Relaxed point defects in Ta2N3 (Pnma)

Each is one defect in a periodic cell, named by the atoms that it adds and removes. Nearby atoms may have rearranged, and its site needn't be the most stable one. Unless it was free, the lattice is the bulk crystal's, which may come from another functional.

Cl in place of one N atom (ClN47Ta32), relaxed in r2SCAN:
80
Lattice="0 5.9621 8.1478 0 5.9621 -8.1478 -8.1898 -5.9621 0" pbc="T T T"
N -1.032 5.202 -7.719
Cl -5.858 0.745 -6.531
Ta -0.113 6.707 -6.511
N -1.79 3.728 -5.676
Ta -3.95 3.688 -5.62
N -7.796 -0.74 -5.09
N -7.796 2.23 -5.09
N -5.099 2.215 -4.507
Ta -1.559 2.255 -4.085
Ta -1.585 5.202 -4.074
Ta -6.564 3.722 -3.898
Ta -6.558 0.745 -3.828
N -3.108 3.736 -3.705
N -3.118 6.707 -3.709
N -3.038 0.745 -3.618
N -0.381 3.723 -3.031
N -0.398 6.707 -3.033
Ta -4.266 -0.747 -2.588
Ta -4.266 2.238 -2.588
Ta -4.256 5.22 -2.623
N -6.392 -0.745 -2.36
N -6.392 2.236 -2.36
N -6.373 5.209 -2.363
N -2.293 2.259 -1.653
N -2.285 5.21 -1.65
N -2.285 8.205 -1.65
Ta -0.209 2.191 -1.489
Ta -0.195 5.226 -1.503
Ta -0.195 8.189 -1.503
N -4.456 -2.219 -1.056
N -4.456 3.71 -1.056
N -4.46 6.707 -1.062
N -4.463 0.745 -1.039
N -7.263 -2.225 -0.4
N -7.237 0.745 -0.392
N -7.263 3.715 -0.4
Ta -5.673 -3.629 -0.187
Ta -2.523 0.745 -0.152
Ta -5.673 5.119 -0.187
Ta -2.517 6.707 -0.082
Ta -5.695 -0.73 -0.025
Ta -5.695 2.221 -0.025
Ta -2.516 3.73 -0.029
Ta -2.516 9.685 -0.029
N -1.032 2.251 0.429
N -1.005 5.222 0.418
N -1.005 8.193 0.418
N -3.714 -0.754 1.016
N -3.714 2.245 1.016
N -3.693 5.24 1.003
N -3.693 8.175 1.003
N -5.863 -2.264 1.48
N -5.867 0.745 1.511
N -5.863 3.754 1.48
Ta -7.999 -2.207 1.555
Ta -7.984 0.745 1.558
Ta -7.999 3.698 1.555
Ta -4.003 0.745 2.506
N -1.874 0.745 2.486
N -1.79 3.724 2.472
Ta -3.95 3.765 2.528
N -1.71 6.707 2.511
Ta -3.723 6.707 2.641
N -7.751 -0.756 3.071
N -7.751 2.246 3.071
N -5.121 -0.752 3.61
N -5.121 2.243 3.61
N -5.099 5.238 3.641
Ta -1.585 2.251 4.074
Ta -1.559 5.197 4.063
Ta -6.566 0.745 4.25
Ta -6.564 3.731 4.25
N -3.108 3.717 4.443
N -0.381 3.729 5.117
N -0.366 6.707 5.108
Ta -4.256 2.233 5.525
N -6.373 2.243 5.785
N -2.293 5.194 6.495
Ta -0.209 5.261 6.659
N -7.263 0.745 7.816
